Relaxed structures from a DFT study of the 180° domain wall on (100) in tetragonal BaTiO3

They can include metastable forms and reference structures, such as a clean host or a free molecule. Learned potentials proposed many of the starting structures, and made any amorphous part.

The unit cell (1 Ba, 3 O and 1 Ti atoms), relaxed in r2SCAN+rVV10:
5
Lattice="3.9275 0 0 0 3.9275 0 0 0 4.1223" pbc="T T T"
O 1.964 0 1.956
O 0 1.964 1.956
Ti 1.964 1.964 2.124
O 1.964 1.964 3.952
Ba 0 0 4.11

The unit cell (1 Ba, 3 O and 1 Ti atoms), relaxed in r2SCAN:
5
Lattice="3.9322 0 0 0 3.9322 0 0 0 4.1795" pbc="T T T"
Ba 0 0 0.002
O 1.966 0 1.978
O 0 1.966 1.978
Ti 1.966 1.966 2.171
O 1.966 1.966 3.985

The unit cell (1 Ba, 3 O and 1 Ti atoms), relaxed in PBEsol:
5
Lattice="3.9158 0 0 0 3.9158 0 0 0 4.1026" pbc="T T T"
O 1.958 0 1.943
O 0 1.958 1.943
Ti 1.958 1.958 2.111
O 1.958 1.958 3.941
Ba 0 0 4.093
